Relaxed surfaces of Fe3Ir8 (C2/m)

Miller indices refer to the conventional cell with roughly a = 8.5 Å, b = 3.8 Å, c = 9.8 Å, beta = 105.2°. A slab's termination, or an adsorbate's site, needn't be the most stable one. Unless it was free, the lattice is the bulk crystal's, which may come from another functional.

A (113) slab (15 Fe and 40 Ir atoms, net moment 16.2 μB), relaxed in r2SCAN:
55
Lattice="4.6474 0 0 -2.3145 14.7775 0 0 0 23.1205" pbc="T T F"
Fe -0.763 14.749 7.149
Ir 3.904 1.315 7.229
Ir 1.524 2.645 7.233
Ir 3.866 3.982 7.228
Fe 1.544 5.336 7.188
Ir -0.754 6.699 7.212
Ir 1.541 8.021 7.229
Ir -0.753 9.376 7.214
Fe 1.547 10.729 7.159
Ir -0.765 12.082 7.234
Ir 1.537 13.413 7.264
Fe -0.007 8.02 9.341
Ir 2.322 1.279 9.366
Fe 0.008 2.65 9.37
Ir 2.336 3.992 9.371
Ir 0.015 5.333 9.355
Ir 2.325 6.674 9.358
Ir 2.334 9.379 9.359
Ir 0.023 10.71 9.361
Ir 2.325 12.046 9.36
Fe -0.014 13.395 9.366
Ir -2.295 14.744 9.36
Fe 3.113 5.335 11.538
Ir 0.792 9.352 11.55
Fe 0.778 1.283 11.582
Ir 3.095 2.64 11.568
Ir 0.796 3.978 11.553
Ir 0.796 6.656 11.562
Ir 3.116 8.011 11.556
Fe -1.535 10.698 11.56
Ir 0.785 12.043 11.571
Ir -1.539 13.385 11.564
Ir 0.781 14.74 11.559
Ir 1.556 2.626 13.75
Ir 3.877 1.285 13.765
Fe 3.883 3.968 13.75
Ir 1.569 5.339 13.754
Ir -0.775 6.651 13.76
Fe 1.591 8 13.754
Ir -0.748 9.349 13.76
Ir 1.554 10.685 13.76
Ir -0.757 12.016 13.761
Fe 1.584 13.376 13.779
Ir -0.748 14.722 13.763
Fe 2.348 1.282 15.932
Ir 0.025 2.636 15.892
Ir 2.368 3.973 15.888
Ir -0.013 5.302 15.892
Ir 0.04 7.983 15.856
Ir 2.342 9.313 15.887
Ir 2.33 12.019 15.907
Ir 0.036 13.374 15.892
Ir 2.331 14.696 15.908
Fe 2.34 6.646 15.972
Fe 0.03 10.667 15.962

A (31-2) slab (15 Fe and 40 Ir atoms, net moment 17.5 μB), relaxed in r2SCAN:
55
Lattice="7.0944 0 0 0.502 9.7055 0 0 0 23.1148" pbc="T T F"
Ir 1.523 0.296 7.237
Ir 3.574 2.067 7.224
Fe 0.992 2.948 7.181
Ir 5.523 3.833 7.235
Ir 3.064 4.726 7.237
Fe 0.486 5.621 7.218
Ir 5.06 6.482 7.227
Ir 2.511 7.403 7.247
Ir 7.094 8.241 7.227
Fe 4.527 9.148 7.181
Ir 6.054 1.214 7.255
Ir 2.514 3.252 9.35
Ir 7.107 4.136 9.348
Ir 3.05 0.601 9.37
Ir 0.517 1.491 9.361
Fe 5.054 2.401 9.36
Fe 4.579 5.014 9.362
Ir 2.026 5.879 9.375
Ir 6.591 6.771 9.365
Ir 4.056 7.659 9.361
Fe 1.513 8.55 9.361
Ir 6.079 9.426 9.363
Ir 3.052 8.838 11.55
Ir 0.013 0.016 11.554
Ir 4.572 0.896 11.554
Fe 2.017 1.769 11.555
Ir 6.592 2.669 11.55
Ir 4.063 3.539 11.565
Fe 1.543 4.438 11.56
Ir 6.083 5.312 11.561
Ir 3.547 6.192 11.561
Ir 1.01 7.075 11.565
Fe 5.578 7.956 11.557
Ir 1.534 0.328 13.739
Ir 0.51 5.606 13.744
Ir 4.565 9.142 13.75
Fe 6.076 1.193 13.753
Ir 3.547 2.071 13.766
Ir 1.046 2.956 13.765
Fe 5.601 3.807 13.755
Ir 3.043 4.717 13.754
Ir 5.078 6.487 13.751
Fe 2.549 7.363 13.754
Ir 7.1 8.254 13.753
Fe 3.074 0.586 15.897
Ir 0.496 1.481 15.878
Ir 5.132 2.374 15.88
Fe 2.568 3.259 15.934
Ir 7.081 4.14 15.891
Ir 4.6 4.993 15.86
Ir 2.037 5.912 15.878
Fe 6.63 6.765 15.934
Ir 4.062 7.672 15.888
Ir 1.551 8.51 15.868
Ir 6.097 9.431 15.888

A (112) slab (24 Fe and 64 Ir atoms, net moment 25.1 μB), relaxed in r2SCAN:
88
Lattice="4.6474 0 0 -1.5377 24.6017 0 0 0 24.8752" pbc="T T F"
Fe 0.002 0.164 7.327
Ir 2.317 1.424 7.518
Ir 1.573 13.769 7.531
Ir -0.021 2.693 7.741
Ir -0.766 15.002 7.723
Ir 1.585 16.33 7.924
Ir 2.335 4.003 7.961
Fe -0.763 17.642 8.096
Fe -0.015 5.331 8.152
Ir 1.576 18.943 8.417
Ir 2.321 6.633 8.469
Ir -0.031 7.918 8.728
Ir -0.776 20.236 8.686
Fe 2.311 9.264 8.828
Fe 1.55 21.571 8.802
Ir 0.009 10.544 9.141
Ir -0.777 22.858 9.064
Ir 2.284 11.86 9.275
Ir 1.536 24.157 9.261
Ir -0.021 13.173 9.464
Ir 0.78 0.914 9.571
Fe 3.08 2.242 9.819
Fe 2.334 14.537 9.786
Ir 0.034 15.891 10.034
Ir 0.781 3.596 10.092
Ir 3.115 4.906 10.313
Ir 2.368 17.212 10.269
Ir 0.018 18.518 10.499
Ir 0.775 6.214 10.564
Fe 3.079 7.546 10.808
Fe 2.332 19.857 10.765
Ir 0.788 8.863 11.017
Ir 0.035 21.168 10.995
Ir 3.092 10.162 11.244
Ir 2.344 22.47 11.228
Fe 0.787 11.501 11.448
Fe 0.012 23.798 11.462
Ir 3.865 0.503 11.711
Ir 3.118 12.801 11.68
Ir 0.795 14.115 11.9
Ir 1.542 1.832 11.968
Ir 3.864 3.155 12.206
Ir 3.123 15.456 12.154
Fe 0.803 16.771 12.412
Fe 1.541 4.487 12.463
Ir 3.867 5.802 12.721
Ir 3.127 18.103 12.669
Ir 0.802 19.425 12.907
Ir 1.548 7.143 12.975
Ir 3.873 8.456 13.195
Ir 3.126 20.755 13.164
Fe 1.556 9.756 13.427
Fe 0.794 22.062 13.413
Ir 3.899 11.095 13.632
Ir 3.109 23.389 13.647
Ir 2.309 0.089 13.88
Ir 1.555 12.394 13.858
Fe 0.012 1.401 14.11
Fe -0.736 13.712 14.067
Ir 1.568 15.044 14.311
Ir 2.326 2.74 14.377
Ir -0.025 4.046 14.606
Ir -0.772 16.352 14.562
Ir 2.309 5.367 14.841
Ir 1.562 17.662 14.783
Fe 0.009 6.721 15.09
Fe -0.737 19.016 15.056
Ir 1.564 20.343 15.304
Ir 2.364 8.085 15.411
Ir 0.06 9.398 15.6
Ir -0.73 21.703 15.614
Ir 2.334 10.714 15.734
Ir 1.583 23.002 15.811
Fe 0.032 11.993 16.047
Ir 2.375 13.34 16.147
Fe -0.745 24.288 16.073
Ir 3.119 1.022 16.189
Ir 0.023 14.625 16.406
Ir 0.767 2.314 16.458
Fe 2.359 15.927 16.723
Fe 3.107 3.616 16.78
Ir 0.009 17.254 16.914
Ir 0.758 4.927 16.951
Ir 2.364 18.564 17.134
Ir 3.109 6.256 17.152
Ir 0.77 7.488 17.344
Ir 0.027 19.834 17.357
Fe 2.342 21.094 17.549

A (10-1) slab (18 Fe and 48 Ir atoms, net moment 19.9 μB), relaxed in r2SCAN:
66
Lattice="7.5806 0 0 0 11.1036 0 0 0 25.0731" pbc="T T F"
Fe 7.578 11.073 7.359
Fe 1.897 4.233 7.673
Fe 5.682 4.24 7.685
Ir 7.578 8.519 7.942
Ir 3.792 8.526 7.974
Ir 1.862 1.62 8.242
Ir 5.718 1.622 8.242
Ir 3.792 5.887 8.531
Ir 7.579 5.871 8.532
Ir 1.887 10.096 8.791
Ir 5.692 10.097 8.793
Ir 3.789 3.247 9.025
Ir 0 3.255 9.082
Ir 1.892 7.474 9.346
Ir 5.688 7.475 9.354
Ir 3.791 0.642 9.724
Ir 7.58 0.664 9.805
Ir 1.896 4.926 10.099
Ir 5.685 4.934 10.116
Fe 0.002 9.116 10.434
Fe 3.788 9.129 10.439
Fe 1.895 2.281 10.763
Fe 5.685 2.282 10.765
Fe 3.794 6.514 11.123
Fe 7.576 6.519 11.113
Ir 1.899 10.767 11.404
Ir 5.682 10.764 11.405
Ir 0.001 3.899 11.727
Ir 3.79 3.9 11.724
Ir 1.889 8.15 12.019
Ir 5.691 8.152 12.026
Ir 3.791 1.294 12.346
Ir 7.579 1.285 12.385
Ir 1.896 5.529 12.688
Ir 5.684 5.52 12.727
Ir 3.784 9.766 13.047
Ir 0.006 9.767 13.054
Ir 1.894 2.915 13.346
Ir 5.686 2.914 13.349
Ir 3.794 7.153 13.668
Ir 7.577 7.151 13.669
Fe 1.9 0.295 13.96
Fe 5.681 0.3 13.95
Fe 0 4.533 14.31
Fe 3.791 4.532 14.308
Fe 1.893 8.801 14.639
Fe 5.688 8.788 14.634
Ir 3.79 1.88 14.957
Ir 7.579 1.888 14.974
Ir 1.896 6.15 15.268
Ir 5.685 6.172 15.349
Ir 0.004 10.444 15.727
Ir 3.787 10.442 15.719
Ir 1.895 3.559 15.991
Ir 5.687 3.567 16.048
Ir 0.008 7.821 16.282
Ir 3.783 7.821 16.28
Ir 1.897 0.943 16.541
Ir 5.684 0.926 16.542
Ir 0.033 5.194 16.831
Ir 3.757 5.192 16.831
Ir 1.897 9.399 17.131
Ir 5.683 9.392 17.1
Fe 3.794 2.574 17.388
Fe 7.578 2.58 17.4
Fe 1.897 6.845 17.714
